Relaxed point defects in Ti2GaGeFeCo3 (Cmme)

Each is one defect in a periodic cell, named by the atoms that it adds and removes. Nearby atoms may have rearranged, and its site needn't be the most stable one. Unless it was free, the lattice is the bulk crystal's, which may come from another functional.

One Fe vacancy (Co24Fe7Ga8Ge8Ti16, net moment 2.1 μB), relaxed in r2SCAN:
63
Lattice="0 8.3144 -5.6645 0 8.3144 5.6645 8.3238 0 5.6645" pbc="T T T"
Co 0 6.253 -4.244
Ti 1.983 10.393 -2.883
Ge 0 4.155 -2.829
Ti 2.078 6.23 -2.827
Ge 0 8.317 -2.828
Ge 0 12.469 -2.828
Fe 0 6.198 -1.414
Co 2.077 8.317 -1.428
Co 0 10.393 -1.398
Ga 2.068 2.079 -0.003
Ga 2.079 6.233 0.001
Ga 6.244 6.238 0.001
Ti 0 8.31 0.003
Ti 4.161 8.318 -0.004
Ga 2.084 10.393 -0.006
Ti 0 12.477 0.003
Ti 0 0.091 0.052
Ti 0 4.066 0.052
Co 4.135 2.079 1.412
Co 2.095 4.173 1.428
Co 6.24 4.157 1.423
Co 0 6.218 1.421
Fe 4.162 6.236 1.435
Co 2.084 8.314 1.423
Co 6.229 8.298 1.428
Fe 0 10.393 1.428
Co 4.189 10.393 1.412
Co 2.084 12.472 1.423
Co 6.229 12.488 1.428
Fe 4.162 14.55 1.435
Co 2.095 16.613 1.428
Ge 4.159 0.002 2.832
Ge 4.159 4.156 2.832
Ti 2.078 6.242 2.837
Ti 6.246 6.23 2.837
Ge 0 8.317 2.836
Ge 4.165 8.316 2.832
Ti 2.088 10.393 2.825
Ti 6.341 10.393 2.781
Ge 4.165 12.47 2.832
Co 6.248 0.008 4.247
Fe 4.121 2.079 4.199
Co 6.248 4.149 4.247
Co 2.077 4.155 4.236
Co 4.162 6.236 4.246
Co 2.076 8.323 4.247
Co 6.247 8.317 4.236
Co 0 10.393 4.208
Fe 4.202 10.393 4.199
Co 2.076 12.463 4.247
Co 6.247 12.47 4.236
Co 4.162 14.55 4.246
Fe 0 6.274 4.251
Ga 6.256 2.079 5.661
Ti 4.161 4.154 5.66
Ga 2.079 6.238 5.665
Ga 6.244 6.233 5.665
Ti 4.163 8.318 5.66
Ga 6.239 10.393 5.659
Ti 4.163 12.468 5.66
Co 6.24 8.314 7.087
Ti 6.246 6.242 8.502
Ti 6.236 10.393 8.489
